Relaxed structures from a DFT study of Y on Ga's site at the antiphase boundary on (110) in GaAs (F-43m); after sliding sideways from the ideal structure

They can include metastable forms, forms that only their symmetry keeps from distorting, and reference structures, such as a clean host or a free molecule. Many lattices were held, and may come from another functional. Learned potentials proposed many of the starting structures, and made any amorphous part.

A periodic cell with the fault and a point defect at one site (108 As, 107 Ga and 1 Y atoms), relaxed in r2SCAN:
216
Lattice="0 11.3437 0 -12.0318 0 0 0 0 36.1827" pbc="T T T"
Ga -6.017 2.978 0.939
As -8.012 4.401 0.924
As -4.022 4.401 0.923
As -0.001 4.411 0.939
Ga -10.027 8.673 0.945
Ga -6.017 8.7 0.932
Ga -2.008 8.673 0.945
As -8.03 10.1 0.936
As -4.005 10.1 0.936
As -0.001 10.092 0.893
Ga -10.027 2.995 0.954
Ga -2.007 2.994 0.954
Ga -0.001 0.149 2.892
Ga -8.023 0.16 2.946
Ga -4.011 0.16 2.946
Ga -7.981 5.848 2.892
Ga -4.052 5.847 2.892
Ga -0.001 5.836 2.931
As -10.001 7.218 2.933
As -2.032 7.218 2.933
As -6.017 7.3 2.942
As -10.026 1.583 2.979
As -6.017 1.574 2.966
As -2.007 1.583 2.979
As -0.001 9.92 4.753
Ga -9.969 3.113 4.926
Ga -2.064 3.111 4.927
As -0.001 4.446 4.943
As -7.971 4.491 4.911
As -4.062 4.49 4.912
Ga -9.987 8.623 4.944
Ga -2.047 8.622 4.944
Ga -6.017 3.009 4.968
Ga -6.017 8.7 4.979
As -8.03 10.104 4.955
As -4.003 10.104 4.955
Y -12.03 0.275 6.86
As -6.015 1.482 6.945
As -9.743 1.732 6.955
As -2.285 1.73 6.955
As -10.017 7.152 6.956
As -6.016 7.178 6.954
As -2.016 7.151 6.957
Ga -7.98 0.028 7.073
Ga -4.05 0.028 7.073
Ga -8.011 5.707 7.057
Ga -4.022 5.707 7.057
Ga 0 5.714 7.054
Ga -7.988 4.245 8.986
Ga -4.044 4.244 8.986
Ga 0 4.231 8.961
Ga -0.001 9.789 8.955
Ga -8.039 9.863 8.964
Ga -3.993 9.863 8.964
As -6.016 2.738 9.055
As -9.996 2.816 9.118
As -2.036 2.816 9.118
As -10.008 8.368 9.09
As -6.016 8.432 9.063
As -2.024 8.368 9.09
Ga -10.036 1.213 11.039
Ga -6.015 1.222 11.028
Ga -1.995 1.214 11.039
As -7.985 5.493 11.093
As -4.045 5.493 11.093
As 0.001 5.492 11.069
Ga -10.001 6.87 11.052
Ga -6.015 6.934 11.056
Ga -2.029 6.87 11.052
As 0 11.131 11.054
As -8.023 11.159 11.054
As -4.007 11.159 11.054
As -6.015 2.645 13.041
As -10.026 2.664 13.034
As -2.004 2.664 13.035
As -10.026 8.341 13.032
As -2.003 8.341 13.032
Ga -8.009 4.069 13.072
Ga -4.021 4.069 13.073
Ga 0.001 4.079 13.061
As -6.015 8.363 13.05
Ga -8.027 9.764 13.064
Ga -4.003 9.764 13.064
Ga 0.001 9.765 13.073
Ga -10.025 6.921 15.043
Ga -6.015 6.921 15.047
Ga -2.005 6.921 15.043
Ga -6.015 1.237 15.054
Ga -10.028 1.251 15.051
Ga -2.001 1.251 15.052
As -8.019 5.502 15.059
As -4.01 5.502 15.06
As 0.001 5.504 15.055
As -8.026 11.176 15.063
As -4.004 11.176 15.063
As 0.001 11.177 15.073
As -10.026 2.672 17.058
As -6.015 2.668 17.056
As -2.004 2.672 17.058
Ga -8.019 4.087 17.058
Ga -4.011 4.087 17.058
Ga 0.001 4.089 17.054
As -10.026 8.336 17.056
As -6.015 8.339 17.057
As -2.004 8.336 17.056
Ga -8.022 9.754 17.056
Ga -4.007 9.754 17.056
Ga 0.001 9.756 17.064
Ga -6.015 1.25 19.065
Ga -10.026 1.25 19.064
Ga -2.004 1.25 19.064
As -8.02 5.506 19.054
As -4.011 5.506 19.054
As 0.001 5.506 19.053
Ga -10.026 6.921 19.065
Ga -6.015 6.923 19.066
Ga -2.005 6.921 19.065
As -8.021 11.177 19.051
As -4.009 11.178 19.051
As 0.001 11.177 19.057
Ga -8.02 4.087 21.048
Ga -4.011 4.087 21.048
Ga 0.001 4.087 21.047
Ga -8.021 9.76 21.047
Ga -4.01 9.76 21.047
As -10.026 2.671 21.075
As -6.015 2.671 21.075
As -2.005 2.671 21.075
As -10.026 8.343 21.075
As -6.015 8.345 21.076
As -2.005 8.343 21.075
Ga 0 9.759 21.051
As -8.021 5.493 23.047
As -4.011 5.493 23.047
As 0 5.493 23.047
As -8.022 11.165 23.048
As -4.01 11.165 23.047
As 0 11.165 23.048
Ga -10.027 1.231 23.073
Ga -6.016 1.23 23.072
Ga -2.005 1.232 23.073
Ga -10.026 6.903 23.072
Ga -6.016 6.903 23.072
Ga -2.005 6.903 23.072
As -10.026 2.755 25.036
As -6.016 2.753 25.036
As -2.006 2.755 25.036
As -10.027 8.425 25.036
As -6.016 8.426 25.036
As -2.006 8.425 25.036
Ga -8.021 4.209 25.142
Ga -4.011 4.209 25.142
Ga 0 4.209 25.142
Ga -8.022 9.881 25.143
Ga -4.011 9.881 25.143
Ga 0 9.88 25.141
Ga -8.022 0.04 27.031
Ga -4.011 0.04 27.031
Ga -0.001 0.041 27.027
Ga -8.021 5.712 27.03
Ga -4.012 5.712 27.03
Ga -0.001 5.711 27.03
As -10.027 1.495 27.138
As -6.017 1.494 27.137
As -2.006 1.495 27.137
As -10.027 7.166 27.137
As -6.017 7.167 27.138
As -2.006 7.166 27.137
Ga -10.027 3.017 29.101
Ga -6.017 3.015 29.101
Ga -2.007 3.017 29.101
As -8.021 4.426 29.125
As -4.012 4.426 29.125
As -0.001 4.427 29.126
Ga -10.027 8.69 29.1
Ga -6.017 8.69 29.101
Ga -2.006 8.69 29.1
As -8.022 10.1 29.127
As -4.011 10.1 29.127
As -0.001 10.099 29.121
Ga -8.023 0.16 31.127
Ga -4.011 0.16 31.127
Ga -0.001 0.162 31.116
As -10.028 1.578 31.1
As -6.017 1.576 31.1
As -2.007 1.578 31.1
Ga -8.021 5.832 31.123
Ga -4.013 5.833 31.123
Ga -0.001 5.833 31.124
As -10.027 7.248 31.097
As -6.017 7.25 31.098
As -2.007 7.248 31.097
Ga -10.028 3.003 33.109
Ga -6.017 2.997 33.109
Ga -2.007 3.003 33.109
As -8.021 4.416 33.119
As -4.014 4.416 33.119
As -0.002 4.418 33.123
Ga -10.028 8.666 33.107
Ga -6.017 8.669 33.109
Ga -2.007 8.666 33.107
As -8.024 10.084 33.123
As -4.01 10.084 33.123
As -0.001 10.083 33.106
Ga -8.029 0.164 35.115
Ga -4.005 0.164 35.115
Ga -0.001 0.166 35.09
As -10.03 1.585 35.118
As -6.017 1.569 35.112
As -2.005 1.585 35.118
Ga -8.021 5.833 35.117
Ga -4.014 5.833 35.117
Ga -0.002 5.833 35.123
As -10.027 7.251 35.12
As -6.017 7.256 35.122
As -2.008 7.251 35.12

A periodic cell with the fault and a point defect at one site (108 As, 107 Ga and 1 Y atoms), relaxed in r2SCAN:
216
Lattice="0 11.3437 0 -12.0318 0 0 0 0 36.1827" pbc="T T T"
Ga -6.018 8.733 0.929
As -8.034 10.124 0.94
As -4.002 10.124 0.94
Ga -10.033 3.027 0.957
Ga -6.018 3.047 0.966
Ga -2.003 3.027 0.957
As -8.032 4.459 0.955
As -4.004 4.459 0.954
As -0.002 4.451 0.952
Ga -10.044 8.711 0.977
Ga -1.992 8.711 0.977
As -0.002 10.143 1.019
Ga -8.027 0.186 2.947
Ga -4.01 0.185 2.947
Ga -8.021 5.927 2.923
Ga -4.015 5.927 2.923
Ga -0.002 5.893 2.938
As -6.018 7.324 2.932
As -10.035 1.594 2.958
As -6.018 1.592 2.957
As -2.001 1.594 2.958
As -10.046 7.328 3.015
As -1.99 7.328 3.015
Ga -0.002 0.143 3.109
Ga -9.972 3.127 4.865
Ga -2.064 3.127 4.865
As -7.97 4.497 4.892
As -4.065 4.498 4.891
As -0.002 4.454 4.916
As -8.03 10.105 4.938
As -4.006 10.105 4.938
Ga -6.018 3.015 4.95
Ga -6.018 8.709 4.959
Ga -10.116 8.793 5.033
Ga -1.92 8.793 5.034
As -0.002 10.313 5.285
As -9.775 1.653 6.812
As -2.261 1.653 6.812
As -6.018 1.48 6.936
As -10.01 7.139 6.922
As -2.026 7.139 6.922
As -6.018 7.181 6.934
Ga -7.978 0.017 7.036
Ga -4.057 0.016 7.035
Ga -8.007 5.708 7.016
Ga -4.029 5.708 7.015
Ga -0.002 5.71 7.02
Y -0.002 0.665 7.873
Ga -0.001 9.47 8.779
Ga -7.97 4.24 8.941
Ga -4.066 4.241 8.941
Ga -0.001 4.207 8.908
Ga -8.043 9.852 8.937
Ga -3.992 9.852 8.937
As -6.017 2.72 9.044
As -9.977 2.77 9.021
As -2.059 2.77 9.021
As -6.018 8.421 9.048
As -9.946 8.26 9.095
As -2.089 8.26 9.094
As -0.002 11.101 10.909
Ga -10.028 1.195 11.005
Ga -6.017 1.201 11.016
Ga -2.007 1.195 11.005
As -0.001 5.432 11.044
Ga -6.017 6.904 11.028
As -8.022 11.133 11.036
As -4.012 11.133 11.035
As -7.975 5.435 11.081
As -4.06 5.435 11.081
Ga -9.99 6.794 11.059
Ga -2.044 6.794 11.058
As -10.027 2.636 13.009
As -6.017 2.602 13.042
As -2.007 2.636 13.009
Ga -0.001 4.046 13.048
As -10.028 8.314 13
As -6.017 8.331 13.028
As -2.006 8.314 13
Ga -8.026 9.738 13.045
Ga -4.008 9.738 13.045
Ga -0.001 9.738 12.982
Ga -8.002 4.03 13.066
Ga -4.032 4.03 13.066
Ga -10.031 1.221 15.026
Ga -2.004 1.221 15.026
As -8.025 5.483 15.041
As -4.009 5.483 15.041
As -0.001 5.482 15.036
Ga -10.032 6.906 15.027
Ga -6.017 6.899 15.033
Ga -2.002 6.906 15.027
As -8.03 11.145 15.05
As -4.004 11.145 15.05
As -0.001 11.145 15.006
Ga -6.017 1.203 15.054
As -10.029 2.649 17.034
As -2.005 2.649 17.034
As -6.017 2.651 17.044
Ga -8.025 4.07 17.044
Ga -4.009 4.07 17.044
Ga -0.001 4.07 17.041
As -10.031 8.317 17.043
As -6.017 8.319 17.044
As -2.004 8.317 17.043
Ga -8.026 9.733 17.049
Ga -4.008 9.733 17.049
Ga -0.002 9.74 17.025
As -8.024 5.491 19.042
As -4.011 5.491 19.042
As -0.001 5.488 19.041
As -8.023 11.164 19.041
As -4.012 11.164 19.041
As -0.001 11.162 19.028
Ga -10.029 1.238 19.051
Ga -6.017 1.239 19.058
Ga -2.006 1.237 19.051
Ga -10.03 6.906 19.058
Ga -6.017 6.907 19.058
Ga -2.005 6.906 19.058
Ga -8.023 4.079 21.044
Ga -4.011 4.079 21.044
Ga -0.001 4.077 21.043
Ga -8.023 9.752 21.043
Ga -4.012 9.752 21.043
Ga -0.001 9.753 21.036
As -10.028 2.66 21.064
As -6.017 2.662 21.069
As -2.006 2.66 21.064
As -10.028 8.335 21.066
As -6.017 8.334 21.066
As -2.006 8.334 21.066
As -8.023 5.489 23.043
As -4.011 5.489 23.043
As -0.001 5.489 23.042
As -8.023 11.16 23.043
As -4.011 11.16 23.043
As -0.001 11.159 23.04
Ga -10.028 1.228 23.07
Ga -6.017 1.228 23.073
Ga -2.006 1.228 23.07
Ga -10.028 6.901 23.071
Ga -6.017 6.9 23.07
Ga -2.006 6.901 23.071
As -10.028 2.755 25.034
As -6.017 2.756 25.036
As -2.006 2.755 25.034
As -10.028 8.428 25.037
As -6.017 8.426 25.034
As -2.007 8.428 25.037
Ga -8.023 4.212 25.145
Ga -4.011 4.212 25.145
Ga -0.001 4.212 25.144
Ga -8.022 9.884 25.145
Ga -4.013 9.884 25.145
Ga -0.001 9.884 25.145
Ga -8.022 0.047 27.035
Ga -4.012 0.047 27.035
Ga -0.001 0.045 27.038
Ga -8.023 5.718 27.035
Ga -4.011 5.718 27.035
Ga -0.001 5.719 27.034
As -10.028 1.503 27.141
As -6.017 1.504 27.143
As -2.006 1.503 27.141
As -10.028 7.175 27.144
As -6.017 7.174 27.141
As -2.006 7.175 27.144
Ga -10.029 3.029 29.108
Ga -6.017 3.031 29.11
Ga -2.006 3.029 29.108
As -8.024 4.441 29.135
As -4.011 4.441 29.135
As -0.001 4.442 29.134
Ga -10.028 8.703 29.111
Ga -6.017 8.702 29.106
Ga -2.006 8.702 29.111
As -8.022 10.113 29.134
As -4.012 10.113 29.134
As -0.001 10.114 29.142
Ga -8.023 0.178 31.136
Ga -4.012 0.178 31.136
Ga -0.002 0.177 31.15
As -10.029 1.595 31.109
As -6.018 1.596 31.112
As -2.006 1.595 31.109
Ga -8.024 5.852 31.135
Ga -4.01 5.852 31.135
Ga -0.001 5.854 31.134
As -10.028 7.272 31.116
As -6.017 7.268 31.106
As -2.006 7.272 31.116
Ga -10.031 3.023 33.117
Ga -6.017 3.024 33.122
Ga -2.004 3.023 33.117
As -8.025 4.44 33.134
As -4.01 4.44 33.134
As -0.002 4.442 33.132
Ga -10.03 8.696 33.132
Ga -6.018 8.693 33.117
Ga -2.005 8.696 33.132
As -8.022 10.112 33.137
As -4.013 10.112 33.137
As -0.002 10.115 33.161
Ga -8.025 0.2 35.13
Ga -4.01 0.2 35.131
As -10.032 1.613 35.129
As -6.018 1.618 35.139
As -2.004 1.613 35.129
Ga -8.027 5.865 35.131
Ga -4.008 5.865 35.131
Ga -0.002 5.862 35.132
As -10.032 7.284 35.146
As -6.018 7.28 35.126
As -2.003 7.284 35.147
Ga -0.002 0.191 35.174

A periodic cell with the fault and a point defect at one site (108 As, 107 Ga and 1 Y atoms), relaxed in r2SCAN:
216
Lattice="0 11.3437 0 -12.0318 0 0 0 0 36.1827" pbc="T T T"
Ga -10.027 2.999 0.874
As -8.02 4.424 0.933
As -4.01 4.42 0.94
As -0.001 4.425 0.932
Ga -10.026 8.674 0.937
Ga -5.983 8.681 0.909
Ga -2.037 8.681 0.908
As -7.999 10.061 0.899
As -4.01 10.126 0.917
As -0.021 10.061 0.898
Ga -6.016 3.002 0.953
Ga -2.004 3.003 0.952
As -10.028 1.475 2.776
Ga -8.007 0.119 2.892
Ga -0.017 0.118 2.891
Ga -4.011 0.17 2.943
Ga -4.011 5.844 2.936
Ga -7.984 5.902 2.895
Ga -0.038 5.903 2.894
As -5.987 7.304 2.937
As -2.035 7.305 2.937
As -6.025 1.579 2.968
As -1.998 1.58 2.967
As -10.027 7.27 2.959
As -4.013 4.438 4.945
As -7.858 4.588 4.927
As -0.167 4.591 4.926
As -12.026 10.111 4.948
As -8.029 10.111 4.949
Ga -5.992 3.035 4.967
Ga -2.032 3.037 4.966
Ga -10.027 8.689 4.979
Ga -6.02 8.699 4.979
Ga -2.003 8.7 4.979
As -4.011 10.11 4.954
Y -10.03 2.963 5.066
As -6.022 1.504 6.944
As -2.001 1.505 6.943
As -10.028 7.167 6.953
As -6.004 7.19 6.978
As -2.021 7.191 6.977
Ga -4.011 0.051 7.053
Ga -7.995 5.739 7.078
Ga -4.012 5.709 7.055
Ga -0.03 5.739 7.079
Ga -7.961 11.305 7.107
Ga -0.062 11.305 7.107
As -10.027 1.303 7.243
Ga -4.013 4.205 8.949
Ga -8.024 4.201 8.958
Ga -0.001 4.201 8.959
Ga -7.977 9.826 8.991
Ga -0.046 9.825 8.991
Ga -4.011 9.907 8.966
As -6.018 2.748 9.059
As -2.008 2.748 9.058
As -10.028 8.425 9.059
As -5.973 8.406 9.101
As -2.051 8.405 9.102
As -10.028 2.745 9.183
Ga -6.021 1.232 11.034
Ga -2.003 1.232 11.034
Ga -10.029 6.902 11.027
Ga -10.028 1.226 11.114
As -8.023 5.49 11.056
As -4.013 5.457 11.068
As -0.003 5.489 11.057
Ga -6.002 6.879 11.051
Ga -2.024 6.878 11.051
As -8.023 11.16 11.061
As -4.012 11.175 11.066
As -0.002 11.16 11.06
As -6.023 2.665 13.037
As -2 2.665 13.037
As -10.028 8.341 13.029
As -6.014 8.338 13.037
As -2.01 8.337 13.036
As -10.027 2.674 13.088
Ga -8.022 4.09 13.064
Ga -4.012 4.068 13.07
Ga -0.001 4.089 13.064
Ga -8.02 9.755 13.06
Ga -4.012 9.758 13.06
Ga -0.004 9.755 13.059
Ga -6.02 1.245 15.047
Ga -2.003 1.245 15.047
Ga -10.028 6.924 15.043
Ga -6.014 6.921 15.05
Ga -2.009 6.922 15.049
Ga -10.027 1.246 15.079
As -8.021 5.509 15.058
As -4.011 5.502 15.057
As -0.002 5.509 15.058
As -8.023 11.171 15.06
As -4.011 11.177 15.056
As 0 11.172 15.059
As -10.026 2.671 17.073
As -6.016 2.669 17.052
As -2.005 2.668 17.052
Ga -8.02 4.087 17.055
Ga -4.01 4.085 17.054
Ga -0.001 4.087 17.054
As -10.027 8.34 17.054
As -6.014 8.341 17.057
As -2.007 8.341 17.057
Ga -8.021 9.755 17.056
Ga -4.01 9.76 17.054
Ga -0.001 9.755 17.055
As -8.02 5.508 19.05
As -4.01 5.505 19.05
As -0.001 5.507 19.049
As -4.01 11.181 19.049
As 0 11.178 19.05
Ga -10.027 1.25 19.074
Ga -6.016 1.252 19.062
Ga -2.004 1.251 19.062
Ga -10.026 6.922 19.062
Ga -6.014 6.922 19.064
Ga -2.006 6.922 19.064
As -8.021 11.178 19.05
Ga -8.02 4.089 21.045
Ga -4.01 4.088 21.045
Ga 0 4.089 21.045
Ga -8.02 9.76 21.044
Ga -4.01 9.761 21.044
Ga 0 9.759 21.044
As -10.026 2.674 21.077
As -6.016 2.673 21.071
As -2.005 2.672 21.071
As -10.026 8.344 21.07
As -6.014 8.345 21.072
As -2.006 8.344 21.071
As -8.02 5.496 23.042
As -4.01 5.493 23.043
As 0 5.496 23.042
As -8.021 11.165 23.042
As -4.009 11.166 23.042
As 0.001 11.165 23.042
Ga -10.026 1.231 23.07
Ga -6.015 1.231 23.068
Ga -2.004 1.232 23.069
Ga -10.026 6.905 23.068
Ga -6.014 6.904 23.068
Ga -2.005 6.904 23.069
As -10.025 2.756 25.027
As -6.015 2.755 25.03
As -2.004 2.755 25.031
As -10.025 8.427 25.03
As -6.014 8.427 25.03
As -2.005 8.427 25.031
Ga -8.02 4.21 25.137
Ga -4.01 4.209 25.138
Ga 0.001 4.21 25.136
Ga -8.019 9.881 25.137
Ga -4.01 9.883 25.138
Ga 0 9.881 25.137
Ga -12.03 0.042 27.023
Ga -8.019 0.042 27.023
Ga -4.009 0.043 27.025
Ga -8.019 5.714 27.024
Ga -4.009 5.712 27.025
Ga 0.001 5.714 27.024
As -10.025 1.497 27.126
As -6.014 1.497 27.131
As -2.003 1.497 27.132
As -10.025 7.168 27.131
As -6.013 7.167 27.13
As -2.005 7.167 27.131
Ga -10.025 3.021 29.083
Ga -6.015 3.019 29.095
Ga -2.002 3.02 29.096
As -12.03 4.431 29.119
As -8.019 4.43 29.118
As -4.009 4.427 29.12
Ga -10.024 8.692 29.093
Ga -6.012 8.69 29.092
Ga -2.004 8.692 29.092
As -12.03 10.099 29.117
As -8.017 10.099 29.116
As -4.008 10.102 29.119
Ga -12.031 0.16 31.115
Ga -8.019 0.159 31.115
Ga -4.009 0.163 31.118
As -10.024 1.575 31.07
As -6.015 1.577 31.092
As -2.002 1.577 31.092
Ga -8.019 5.839 31.116
Ga -4.009 5.833 31.119
Ga 0.001 5.841 31.116
As -10.024 7.254 31.092
As -6.012 7.252 31.089
As -2.006 7.253 31.089
Ga -10.025 3.004 33.066
Ga -6.019 3.001 33.099
Ga -1.998 3.003 33.099
As -12.029 4.421 33.109
As -8.02 4.42 33.109
As -4.009 4.408 33.11
Ga -10.025 8.672 33.105
Ga -6.012 8.671 33.1
Ga -2.007 8.673 33.1
As -8.018 10.087 33.113
As -4.01 10.093 33.117
As 0 10.087 33.113
Ga -8.018 0.169 35.106
Ga -4.01 0.188 35.103
Ga -0.001 0.17 35.106
As -10.025 1.586 35.059
As -6.019 1.595 35.114
As -2 1.595 35.114
Ga -8.018 5.834 35.112
Ga -4.01 5.82 35.107
Ga -0.001 5.836 35.111
As -10.025 7.25 35.113
As -6.006 7.243 35.101
As -2.015 7.244 35.1

A periodic cell with the fault and a point defect at one site (108 As, 107 Ga and 1 Y atoms), relaxed in r2SCAN:
216
Lattice="0 11.3437 0 -12.0318 0 0 0 0 36.1827" pbc="T T T"
As 0 9.936 0.732
Ga -9.986 3.054 0.921
Ga -2.038 3.052 0.923
As -12.029 4.425 0.939
As -7.987 4.455 0.917
As -4.038 4.453 0.918
Ga -9.996 8.613 0.904
Ga -2.033 8.611 0.904
As -8.027 10.09 0.943
As -4 10.09 0.943
Ga -6.013 2.995 0.953
Ga -6.014 8.682 0.952
Ga -7.991 0.172 2.949
Ga -4.031 0.171 2.949
Ga -12.029 5.834 2.948
Ga -8.013 5.844 2.943
Ga -4.014 5.843 2.943
Y -12.021 0.127 2.977
As -6.011 1.58 2.978
As -9.844 1.745 2.978
As -2.172 1.738 2.978
As -10.022 7.251 2.97
As -6.013 7.269 2.971
As -2.004 7.25 2.97
Ga -6.013 3.02 4.987
Ga -9.975 3.085 5.014
Ga -2.049 3.084 5.012
As -12.028 4.437 4.958
As -7.98 4.483 4.982
As -4.044 4.481 4.982
Ga -9.988 8.616 5.035
Ga -2.041 8.615 5.035
Ga -6.014 8.703 4.981
As -8.03 10.101 4.956
As -3.998 10.101 4.956
As 0.001 9.915 5.195
As -10.021 1.508 6.95
As -2.005 1.508 6.949
As -6.013 1.491 6.953
As -9.992 7.116 6.997
As -2.034 7.116 6.997
As -6.013 7.202 6.976
Ga -8.023 0.04 7.056
Ga -4.003 0.041 7.056
Ga -12.029 0.056 7.146
Ga -12.029 5.699 7.066
Ga -7.972 5.707 7.102
Ga -4.054 5.706 7.102
Ga -12.029 4.202 8.958
Ga -8.001 4.189 8.971
Ga -4.026 4.189 8.971
Ga -12.029 9.892 9.013
Ga -8.022 9.893 8.958
Ga -4.003 9.892 8.957
As -6.014 2.722 9.075
As -10.02 2.751 9.064
As -2.007 2.751 9.064
As -10.022 8.429 9.066
As -6.013 8.449 9.078
As -2.004 8.429 9.066
Ga -10.024 1.234 11.036
Ga -6.014 1.215 11.04
Ga -2.003 1.234 11.036
As -12.029 5.495 11.05
Ga -10.024 6.906 11.03
Ga -6.013 6.908 11.03
Ga -2.002 6.906 11.03
As -8.017 5.495 11.055
As -4.009 5.495 11.055
As -12.029 11.168 11.1
As -8.025 11.163 11.061
As -4.002 11.163 11.061
As -10.024 2.678 13.03
As -6.014 2.673 13.027
As -2.003 2.678 13.03
As -10.025 8.339 13.035
As -6.014 8.344 13.031
As -2.003 8.34 13.034
Ga -12.029 4.094 13.054
Ga -8.018 4.093 13.057
Ga -4.01 4.093 13.057
Ga -12.029 9.755 13.084
Ga -8.022 9.757 13.059
Ga -4.006 9.757 13.059
Ga -10.024 1.255 15.04
Ga -6.014 1.253 15.038
Ga -2.004 1.255 15.04
Ga -10.024 6.921 15.044
Ga -6.015 6.925 15.041
Ga -2.005 6.922 15.044
As -12.03 5.508 15.053
As -8.018 5.507 15.055
As -4.011 5.507 15.055
As -12.03 11.183 15.067
As -8.02 11.18 15.051
As -4.008 11.181 15.051
As -10.025 2.672 17.05
As -6.015 2.67 17.048
As -2.005 2.672 17.049
Ga -4.01 4.088 17.05
Ga 0.001 4.088 17.048
As -6.015 8.345 17.048
As -2.004 8.343 17.05
Ga -8.021 9.761 17.049
Ga -4.009 9.761 17.048
Ga -8.019 4.088 17.05
As -10.025 8.343 17.05
Ga 0.001 9.761 17.057
As -8.02 5.509 19.045
As -4.011 5.509 19.044
As 0 5.508 19.044
As -8.021 11.18 19.045
As -4.01 11.18 19.044
As 0 11.181 19.049
Ga -10.026 1.253 19.057
Ga -6.016 1.252 19.056
Ga -2.005 1.253 19.057
Ga -10.026 6.924 19.057
Ga -6.016 6.926 19.056
Ga -2.006 6.924 19.057
Ga -8.021 4.09 21.039
Ga -4.012 4.09 21.039
Ga -0.001 4.089 21.039
Ga -8.022 9.761 21.039
Ga -4.011 9.761 21.039
Ga 0 9.759 21.04
As -10.026 2.674 21.066
As -6.016 2.673 21.066
As -2.007 2.674 21.066
As -10.026 8.344 21.066
As -6.016 8.345 21.066
As -2.006 8.344 21.066
As -8.021 5.494 23.038
As -4.012 5.494 23.038
As -0.001 5.494 23.039
As -8.022 11.165 23.038
As -4.01 11.165 23.038
As 0 11.166 23.034
Ga -10.027 1.232 23.062
Ga -6.016 1.23 23.062
Ga -2.006 1.232 23.062
Ga -10.027 6.903 23.063
Ga -6.016 6.904 23.063
Ga -2.006 6.903 23.063
As -10.026 2.754 25.026
As -6.016 2.751 25.026
As -2.007 2.754 25.026
As -10.027 8.425 25.026
As -6.017 8.427 25.026
As -2.006 8.425 25.025
Ga -8.02 4.208 25.132
Ga -4.013 4.208 25.132
Ga -0.001 4.207 25.133
Ga -8.022 9.881 25.134
Ga -4.011 9.881 25.134
Ga 0 9.88 25.126
Ga -8.022 0.039 27.023
Ga -4.01 0.038 27.023
Ga 0 0.041 27.008
Ga -8.02 5.71 27.019
Ga -4.013 5.71 27.019
Ga 0 5.709 27.021
As -10.027 1.495 27.127
As -6.016 1.492 27.128
As -2.005 1.495 27.127
As -10.026 7.163 27.125
As -6.016 7.166 27.127
As -2.006 7.162 27.125
Ga -10.026 3.02 29.091
Ga -6.016 3.014 29.092
Ga -2.006 3.019 29.091
As -8.019 4.426 29.114
As -4.013 4.426 29.114
As 0 4.428 29.118
Ga -10.025 8.683 29.088
Ga -6.016 8.686 29.092
Ga -2.005 8.683 29.088
As -8.022 10.094 29.116
As -4.009 10.094 29.116
As 0 10.092 29.094
Ga -12.031 0.161 31.08
Ga -8.026 0.157 31.114
Ga -4.004 0.158 31.114
As -10.026 1.578 31.086
As -6.015 1.563 31.083
As -2.003 1.578 31.086
Ga -8.018 5.828 31.115
Ga -4.012 5.828 31.115
Ga 0.001 5.83 31.121
As -10.024 7.245 31.088
As -6.015 7.249 31.092
As -2.006 7.244 31.088
Ga -10.024 2.992 33.104
Ga -6.015 2.974 33.095
Ga -2.005 2.992 33.104
As -12.03 4.407 33.116
As -8.009 4.397 33.103
As -4.02 4.397 33.102
Ga -10.022 8.669 33.097
Ga -6.014 8.685 33.094
Ga -2.006 8.668 33.096
As -12.03 10.085 33.061
As -8.023 10.093 33.117
As -4.005 10.093 33.116
Ga -12.03 0.153 35.05
Ga -8.021 0.161 35.122
Ga -4.006 0.161 35.122
As -10.025 1.582 35.122
As -6.013 1.576 35.122
As -2.002 1.583 35.122
Ga -12.029 5.828 35.113
Ga -7.985 5.832 35.083
Ga -4.042 5.83 35.083
As -9.999 7.213 35.082
As -2.029 7.212 35.081
As -6.013 7.281 35.103
